Relaxed surfaces of CdO2Zn (P3m1)

Miller indices refer to the conventional cell with roughly a = 3.3 Å, c = 5.3 Å. A slab's termination, or an adsorbate's site, needn't be the most stable one. Unless it was free, the lattice is the bulk crystal's, which may come from another functional.

A (10-12) slab (7 Cd, 14 O and 7 Zn atoms), relaxed in r2SCAN with the first 12 atoms held:
28
Lattice="3.3087 0 0 0 7.8855 0 0 0 27.6572" pbc="T T F"
Zn 1.654 4.649 11.126
O 0 3.409 11.205
O 1.654 5.942 12.495
Cd 0 7.35 12.594
Zn 0 2.566 13.095
O 1.654 1.327 13.173
O 0 3.86 14.463
Cd 1.654 5.268 14.562
Zn 1.654 0.484 15.063
O 0 7.13 15.142
O 1.654 1.777 16.431
Cd 0 3.185 16.531
O 0 7.702 7.474
Zn 1.654 0.7 7.573
O 1.654 2.445 8.382
Cd 0 3.802 8.648
Zn 0 6.698 9.147
O 1.654 5.419 9.271
O 0 0.184 10.503
Cd 1.654 1.61 10.559
Zn 0 6.36 17.079
O 1.654 5.204 17.167
Cd 1.654 1.186 18.521
O 0 7.624 18.6
O 0 2.964 18.791
Zn 1.654 4.07 19.024
Cd 0 6.315 20.282
O 1.654 5.111 20.619

A (11-20) slab (7 Cd, 14 O and 7 Zn atoms), relaxed in r2SCAN:
28
Lattice="5.4164 0 0 0 5.7309 0 0 0 24.3062" pbc="T T F"
O 4.223 4.087 6.923
Cd 5.371 0.136 7.196
Zn 2.55 3.485 7.434
O 1.448 1.898 7.479
Cd 5.234 3.016 8.64
O 4.224 1.061 8.769
O 1.586 4.704 8.82
Zn 2.352 0.863 8.931
O 4.245 3.848 10.42
Cd 5.248 0.07 10.457
Zn 2.346 3.718 10.529
O 1.57 1.827 10.567
Zn 2.356 0.869 12.153
O 4.249 0.968 12.153
Cd 5.245 2.914 12.153
O 1.569 4.683 12.153
O 1.57 1.827 13.739
Cd 5.248 0.07 13.849
Zn 2.346 3.718 13.777
O 4.245 3.848 13.886
Zn 2.352 0.863 15.375
O 4.224 1.061 15.537
O 1.586 4.704 15.486
Cd 5.234 3.016 15.667
O 1.448 1.898 16.828
Zn 2.55 3.485 16.872
Cd 5.371 0.136 17.11
O 4.223 4.087 17.383

A (20-21) slab (8 Cd, 16 O and 8 Zn atoms), relaxed in r2SCAN with the first 12 atoms held:
32
Lattice="3.3087 0 0 1.6544 11.2054 0 0 0 25.222" pbc="T T F"
Zn 3.309 6.543 10.625
O 3.309 8.363 11.107
O 1.654 5.531 11.345
Cd 3.309 3.643 11.834
Zn 1.654 0.574 12.01
O 1.654 2.394 12.492
O 1.654 10.767 12.73
Cd 3.309 8.88 13.219
Zn 1.654 5.81 13.395
O 1.654 7.631 13.877
O 3.309 4.798 14.115
Cd 1.654 2.911 14.604
O 3.309 0.602 7.418
Cd 3.309 10.453 7.478
O 1.654 8.979 8.055
Zn 1.654 7.174 8.223
O 3.309 6.101 8.617
Cd 1.654 4.333 9.075
Zn 3.309 1.222 9.193
O 3.309 3.104 9.627
O 1.654 0.211 10.083
Cd 1.654 9.619 10.285
Zn 1.654 10.973 14.634
O 3.309 1.478 15.518
O 3.309 10.148 15.523
Cd 1.654 8.127 16.102
Zn 3.309 5.267 16.156
O 1.654 4.127 16.526
Zn 1.654 0.503 16.69
O 3.309 7.021 16.778
Cd 3.309 2.802 17.678
O 1.654 1.529 18.194

A (10-11) slab (12 Cd, 24 O and 12 Zn atoms), relaxed in r2SCAN with the first 22 atoms held:
48
Lattice="6.3471 0 0 -1.7248 6.3887 0 0 0 29.5771" pbc="T T F"
Zn 4.913 1.326 12.256
Zn 4.051 4.521 12.256
O 3.373 2.624 12.729
O 2.511 5.819 12.729
Cd 1.922 0.519 12.778
Cd 1.06 3.713 12.778
O 0.173 1.76 13.136
O -0.689 4.955 13.136
Zn 3.188 2.574 14.789
Zn 2.326 5.769 14.789
O 2.511 0.678 15.261
Cd 0.198 1.767 15.311
O 1.648 3.872 15.261
Cd -0.665 4.961 15.311
O 4.795 3.008 15.669
O 3.933 6.203 15.669
Zn 2.326 0.628 17.321
Zn 1.464 3.822 17.321
O 0.786 1.926 17.794
Cd 4.82 3.015 17.844
O -0.077 5.12 17.794
Cd 3.957 6.209 17.844
Cd 4.984 1.366 7.637
Cd 3.722 4.434 7.626
O 3.142 2.415 7.717
Zn 0.242 5.329 7.667
O 2.027 5.785 7.842
O -1.425 6.332 7.829
O -0.537 3.578 7.866
Zn 0.268 0.063 9.84
Cd 2.608 2.4 9.789
Zn -0.646 3.312 9.832
Cd 2.016 5.674 10.15
O 5.118 1.378 10.256
O 4.162 4.6 10.293
O 1.966 0.487 10.572
O 1.075 3.723 10.572
O 3.046 4.229 18.294
O 3.866 1.066 18.378
Zn 0.685 1.749 19.773
Zn -0.165 5.28 19.758
O 4.548 6.346 20.112
O -0.804 3.215 20.442
Cd 3.359 4.314 20.434
Cd 3.913 1.054 20.542
O 2.133 2.395 20.996
O 1.356 5.393 21.013
Zn 0.773 3.638 21.54

A (10-11) slab (24 Cd, 48 O and 24 Zn atoms), relaxed in r2SCAN with the first 44 atoms held:
96
Lattice="6.3471 0 0 2.8974 12.7775 0 0 0 29.5771" pbc="T T F"
Zn 4.913 1.326 12.256
Zn 4.051 4.521 12.256
Zn 3.188 7.715 12.256
Zn 8.673 10.91 12.256
O 3.373 2.624 12.729
O 2.511 5.819 12.729
O 7.995 9.013 12.729
O 7.133 12.207 12.729
Cd 1.922 0.519 12.778
Cd 1.06 3.713 12.778
Cd 6.545 6.908 12.778
Cd 5.682 10.102 12.778
O 6.52 1.76 13.136
O 5.658 4.955 13.136
O 4.795 8.149 13.136
O 3.933 11.343 13.136
Zn 3.188 2.574 14.789
Zn 2.326 5.769 14.789
Zn 7.811 8.963 14.789
Zn 6.948 12.158 14.789
O 2.511 0.678 15.261
Cd 6.545 1.767 15.311
O 1.648 3.872 15.261
Cd 5.682 4.961 15.311
O 7.133 7.067 15.261
Cd 4.82 8.156 15.311
O 6.27 10.261 15.261
Cd 3.957 11.35 15.311
O 4.795 3.008 15.669
O 3.933 6.203 15.669
O 3.07 9.397 15.669
O 8.555 12.591 15.669
Zn 2.326 0.628 17.321
Zn 1.464 3.822 17.321
Zn 6.948 7.017 17.321
Zn 6.086 10.211 17.321
O 0.786 1.926 17.794
Cd 4.82 3.015 17.844
O 6.27 5.12 17.794
Cd 3.957 6.209 17.844
O 5.408 8.314 17.794
Cd 3.095 9.404 17.844
O 4.545 11.509 17.794
Cd 8.58 12.598 17.844
Zn 2.223 0.424 7.733
Cd 5.055 1.423 7.686
Cd 3.511 4.288 7.715
Zn 6.445 5.34 7.661
Cd 2.833 7.621 7.695
Zn 5.665 8.609 7.669
Cd 8.512 10.903 7.651
O 5.595 3.642 7.818
O 1.93 5.684 7.784
O 5.06 6.693 7.801
O 7.455 8.983 7.834
O 3.996 9.483 7.806
O 6.765 12.254 7.837
O 0.403 0.043 7.851
O 2.977 2.199 7.87
Zn 5.735 3.355 9.833
Zn 4.851 6.507 9.839
Zn 4.004 9.688 9.809
Zn 0.241 0.081 9.9
Cd 6.608 12.005 10.097
O 5.114 1.438 10.23
Cd 2.822 2.439 10.158
O 4.151 4.625 10.224
O 3.292 7.753 10.225
Cd 7.461 8.866 10.2
O 8.81 10.95 10.222
Cd 1.974 5.676 10.256
O 1.977 0.472 10.517
O 1.1 3.717 10.522
O 6.562 6.909 10.525
O 5.692 10.077 10.532
O 3.05 4.245 18.188
O 7.679 10.629 18.221
O 3.89 1.009 18.252
O 2.163 7.487 18.265
Zn 4.483 12.097 19.737
Zn 5.555 7.805 19.77
Zn 0.661 2.023 19.95
Zn 6.15 4.988 19.973
O 6.205 0.069 20.097
O 5.421 3.152 20.069
O 4.555 6.229 20.054
Cd 3.036 4.264 20.399
Cd 7.909 10.722 20.412
Cd 4.072 1.12 20.453
Cd 2.283 7.51 20.508
O 3.446 9.462 20.484
O 2.307 2.255 20.816
O 1.384 5.609 20.801
O 6.65 8.844 20.895
O 5.925 11.732 20.897
Zn 5.129 9.984 21.159
